Relaxed structures: F-43m Li2AgSb(110) on Fd-3m Ge(110)

3 cells of Li2AgSb(110) on 4 of Ge(110), with [1-1-2] along [1-10]; the film is strained by −0.8% and −0.8% in the plane and +0.5% along its normal. The learned potential PET-MAD placed the film on the substrate, for up to three pairs of terminations. DFT then relaxed up to 6 Å on each side of the interface, with the rest of the substrate held and the rest of the film rigid, and the same atoms of each slab alone.

The interface (30 Ag, 88 Ge, 8 H, 60 Li and 30 Sb atoms), relaxed in r2SCAN+rVV10:
216
Lattice="8.0016 0 0 0 11.316 0 0 0 60.48" pbc="T T F"
H 0.011 1.942 7.894
H 4.012 1.942 7.894
H 2.002 5.136 7.891
H 6.002 5.136 7.891
H 0.011 7.6 7.894
H 4.012 7.6 7.894
H 2.002 10.794 7.891
H 6.002 10.794 7.891
Ge 0.004 2.852 9.136
Ge 4.005 2.852 9.136
Ge 2.004 4.229 9.136
Ge 6.005 4.229 9.136
Ge 0.004 8.509 9.136
Ge 4.005 8.509 9.136
Ge 2.004 9.887 9.136
Ge 6.005 9.887 9.136
Ge 2.004 0.001 11.108
Ge 6.005 0.001 11.108
Ge 0.004 1.418 11.107
Ge 4.005 1.418 11.107
Ge 2.004 5.659 11.108
Ge 6.005 5.659 11.108
Ge 0.004 7.076 11.107
Ge 4.005 7.076 11.107
Ge 0.002 2.829 13.11
Ge 4.003 2.829 13.11
Ge 2.003 4.246 13.11
Ge 6.004 4.246 13.11
Ge 0.002 8.487 13.11
Ge 4.003 8.487 13.11
Ge 2.003 9.904 13.11
Ge 6.004 9.904 13.11
Ge 2 0 15.111
Ge 6.001 0 15.111
Ge 0 1.414 15.111
Ge 4.001 1.414 15.111
Ge 2 5.658 15.111
Ge 6.001 5.658 15.111
Ge 0 7.073 15.111
Ge 4.001 7.073 15.111
Ge 0 2.829 17.111
Ge 4.001 2.829 17.111
Ge 2 4.244 17.111
Ge 6.001 4.244 17.111
Ge 0 8.487 17.111
Ge 4.001 8.487 17.111
Ge 2 9.902 17.111
Ge 6.001 9.902 17.111
Ge 2 0 19.111
Ge 6.001 0 19.111
Ge 0 1.414 19.111
Ge 4.001 1.414 19.111
Ge 2 5.658 19.111
Ge 6.001 5.658 19.111
Ge 0 7.073 19.111
Ge 4.001 7.073 19.111
Ge 0 2.829 21.112
Ge 4.001 2.829 21.112
Ge 2 4.244 21.112
Ge 6.001 4.244 21.112
Ge 0 8.487 21.112
Ge 4.001 8.487 21.112
Ge 2 9.902 21.112
Ge 6.001 9.902 21.112
Ge 2 0 23.112
Ge 6.001 0 23.112
Ge 0 1.414 23.112
Ge 4.001 1.414 23.112
Ge 2 5.658 23.112
Ge 6.001 5.658 23.112
Ge 0 7.073 23.112
Ge 4.001 7.073 23.112
Ge 3.99 2.802 25.123
Ge 7.972 2.805 25.15
Ge 1.989 4.207 25.102
Ge 5.976 4.234 25.108
Ge 0.02 8.501 25.105
Ge 4.012 8.532 25.079
Ge 2.006 9.927 25.128
Ge 6.021 9.915 25.111
Ge 2.03 5.745 27.031
Ge 4.025 7.105 27.046
Ge 3.98 1.405 27.14
Ge 6.005 5.658 27.083
Ge 7.977 7.084 27.086
Ge 7.985 1.345 27.152
Ge 1.983 11.273 27.19
Ge 5.959 11.278 27.155
Ge 2.288 4.076 28.768
Ge 0.087 3.026 28.955
Ge 3.756 8.489 29.059
Ge 5.926 9.711 29.067
Ge 4.304 2.734 29.21
Ge 6.112 4.485 29.208
Ge 7.905 8.251 29.229
Ge 1.763 9.973 29.273
Li 0.493 5.766 30.548
Li 5.988 2.312 31.233
Li 3.366 1.346 31.265
Sb 3.549 6.969 31.326
Ag 3.117 4.22 31.36
Ag 1.003 11.262 31.406
Li 3.496 9.846 31.471
Sb 6.169 10.807 31.506
Sb 0.747 2.764 31.57
Li 5.851 5.22 31.644
Ag 6.264 7.924 31.626
Li 0.964 8.495 31.591
Li 7.453 1.112 33.66
Sb 4.633 3.222 33.659
Li 1.939 4.957 33.734
Li 7.495 9.597 33.739
Ag 4.689 0.4 33.787
Li 2.135 2.017 33.835
Ag 7.337 3.923 33.754
Li 4.759 6.069 33.849
Sb 7.537 6.77 33.782
Ag 2.219 7.761 33.788
Li 4.794 8.906 33.777
Sb 2.129 10.561 33.873
Ag 0.775 0.259 36.099
Li 3.44 1.204 36.099
Li 6.106 2.147 36.099
Sb 0.77 3.091 36.099
Ag 3.442 4.031 36.099
Li 6.107 4.976 36.099
Li 0.772 5.92 36.099
Sb 3.438 6.863 36.099
Ag 6.109 7.803 36.099
Li 0.773 8.748 36.099
Li 3.439 9.691 36.099
Sb 6.105 10.635 36.099
Ag 4.776 0.259 38.439
Li 7.441 1.204 38.439
Li 2.106 2.147 38.439
Sb 4.771 3.091 38.439
Ag 7.443 4.031 38.439
Li 2.107 4.976 38.439
Li 4.773 5.92 38.439
Sb 7.438 6.863 38.439
Ag 2.108 7.803 38.439
Li 4.774 8.748 38.439
Li 7.44 9.691 38.439
Sb 2.104 10.635 38.439
Ag 0.775 0.259 40.779
Li 3.44 1.204 40.779
Li 6.106 2.147 40.779
Sb 0.77 3.091 40.779
Ag 3.442 4.031 40.779
Li 6.107 4.976 40.779
Li 0.772 5.92 40.779
Sb 3.438 6.863 40.779
Ag 6.109 7.803 40.779
Li 0.773 8.748 40.779
Li 3.439 9.691 40.779
Sb 6.105 10.635 40.779
Ag 4.776 0.259 43.119
Li 7.441 1.204 43.119
Li 2.106 2.147 43.119
Sb 4.771 3.091 43.119
Ag 7.443 4.031 43.119
Li 2.107 4.976 43.119
Li 4.773 5.92 43.119
Sb 7.438 6.863 43.119
Ag 2.108 7.803 43.119
Li 4.774 8.748 43.119
Li 7.44 9.691 43.119
Sb 2.104 10.635 43.119
Ag 0.775 0.259 45.459
Li 3.44 1.204 45.459
Li 6.106 2.147 45.459
Sb 0.77 3.091 45.459
Ag 3.442 4.031 45.459
Li 6.107 4.976 45.459
Li 0.772 5.92 45.459
Sb 3.438 6.863 45.459
Ag 6.109 7.803 45.459
Li 0.773 8.748 45.459
Li 3.439 9.691 45.459
Sb 6.105 10.635 45.459
Ag 4.776 0.259 47.799
Li 7.441 1.204 47.798
Li 2.106 2.147 47.799
Sb 4.771 3.091 47.799
Ag 7.443 4.031 47.799
Li 2.107 4.976 47.798
Li 4.773 5.92 47.799
Sb 7.438 6.863 47.799
Ag 2.108 7.803 47.799
Li 4.774 8.748 47.798
Li 7.44 9.691 47.799
Sb 2.104 10.635 47.799
Li 3.354 1.263 50.014
Li 6.021 5.035 50.014
Li 0.687 8.807 50.014
Ag 0.836 0.212 50.164
Li 6.003 2.218 50.15
Sb 0.802 3.066 50.17
Ag 3.503 3.983 50.164
Li 0.668 5.99 50.15
Sb 3.47 6.838 50.17
Ag 6.17 7.755 50.164
Li 3.336 9.762 50.15
Sb 6.137 10.61 50.17
Ag 4.593 0.386 52.181
Ag 7.26 4.157 52.181
Ag 1.926 7.93 52.181
Li 7.342 1.274 52.27
Li 2.008 5.046 52.27
Li 4.675 8.818 52.27
Li 2.277 2.026 52.516
Li 4.945 5.798 52.516
Li 7.612 9.57 52.516
Sb 4.755 3.102 52.607
Sb 7.422 6.874 52.607
Sb 2.087 10.646 52.607

The strained slab of F-43m Li2AgSb(110) alone (30 Ag, 60 Li and 30 Sb atoms), relaxed in r2SCAN+rVV10:
120
Lattice="8.0016 0 0 0 11.316 0 0 0 34.56" pbc="T T F"
Sb 0.756 3.108 6.62
Sb 3.422 6.882 6.619
Sb 6.091 10.653 6.617
Li 6.286 2.025 6.7
Li 0.951 5.796 6.704
Li 3.619 9.571 6.704
Li 3.332 1.286 6.939
Li 6 5.057 6.939
Li 0.667 8.827 6.938
Ag 0.581 0.402 7.082
Ag 3.248 4.176 7.082
Ag 5.915 7.947 7.082
Ag 4.846 0.226 9.06
Li 2.01 2.228 9.077
Sb 4.814 3.076 9.056
Ag 7.512 3.999 9.061
Li 4.676 6 9.076
Sb 7.48 6.849 9.056
Ag 2.177 7.77 9.062
Li 7.344 9.773 9.075
Sb 2.147 10.62 9.057
Li 7.352 1.284 9.224
Li 2.018 5.054 9.225
Li 4.685 8.826 9.226
Ag 0.777 0.27 11.433
Li 3.443 1.215 11.432
Li 6.109 2.158 11.433
Sb 0.773 3.102 11.433
Ag 3.445 4.042 11.433
Li 6.11 4.987 11.432
Li 0.775 5.93 11.433
Sb 3.44 6.874 11.433
Ag 6.112 7.814 11.433
Li 0.776 8.759 11.432
Li 3.442 9.702 11.433
Sb 6.107 10.646 11.433
Ag 4.778 0.27 13.773
Li 7.444 1.215 13.772
Li 2.108 2.158 13.773
Sb 4.774 3.102 13.773
Ag 7.445 4.042 13.773
Li 2.109 4.987 13.772
Li 4.776 5.93 13.773
Sb 7.441 6.874 13.773
Ag 2.111 7.814 13.773
Li 4.776 8.759 13.772
Li 7.443 9.702 13.773
Sb 2.107 10.646 13.773
Ag 0.777 0.27 16.113
Li 3.443 1.215 16.112
Li 6.109 2.158 16.112
Sb 0.773 3.102 16.113
Ag 3.445 4.042 16.113
Li 6.11 4.987 16.112
Li 0.775 5.93 16.112
Sb 3.44 6.874 16.113
Ag 6.112 7.814 16.113
Li 0.776 8.759 16.112
Li 3.442 9.702 16.112
Sb 6.107 10.646 16.113
Ag 4.778 0.27 18.452
Li 7.444 1.215 18.452
Li 2.108 2.158 18.452
Sb 4.774 3.102 18.452
Ag 7.445 4.042 18.452
Li 2.109 4.987 18.452
Li 4.776 5.93 18.452
Sb 7.441 6.874 18.452
Ag 2.111 7.814 18.452
Li 4.776 8.759 18.452
Li 7.443 9.702 18.452
Sb 2.107 10.646 18.452
Ag 0.777 0.27 20.792
Li 3.443 1.215 20.792
Li 6.109 2.158 20.792
Sb 0.773 3.102 20.792
Ag 3.445 4.042 20.792
Li 6.11 4.987 20.792
Li 0.775 5.93 20.792
Sb 3.44 6.874 20.792
Ag 6.112 7.814 20.792
Li 0.776 8.759 20.792
Li 3.442 9.702 20.792
Sb 6.107 10.646 20.792
Ag 4.778 0.27 23.132
Li 7.444 1.215 23.132
Li 2.108 2.158 23.132
Sb 4.774 3.102 23.132
Ag 7.445 4.042 23.132
Li 2.109 4.987 23.132
Li 4.776 5.93 23.132
Sb 7.441 6.874 23.132
Ag 2.111 7.814 23.132
Li 4.776 8.759 23.132
Li 7.443 9.702 23.132
Sb 2.107 10.646 23.132
Li 3.357 1.274 25.348
Li 6.024 5.046 25.348
Li 0.69 8.818 25.348
Ag 0.838 0.222 25.497
Li 6.005 2.228 25.483
Sb 0.805 3.077 25.503
Ag 3.506 3.994 25.497
Li 0.671 6.001 25.483
Sb 3.472 6.849 25.503
Ag 6.173 7.766 25.497
Li 3.338 9.773 25.483
Sb 6.139 10.621 25.503
Ag 4.596 0.396 27.515
Ag 7.263 4.168 27.515
Ag 1.929 7.94 27.515
Li 7.345 1.285 27.604
Li 2.011 5.057 27.604
Li 4.678 8.829 27.604
Li 2.28 2.037 27.849
Li 4.947 5.809 27.849
Li 7.615 9.581 27.849
Sb 4.757 3.113 27.94
Sb 7.425 6.885 27.94
Sb 2.09 10.657 27.94
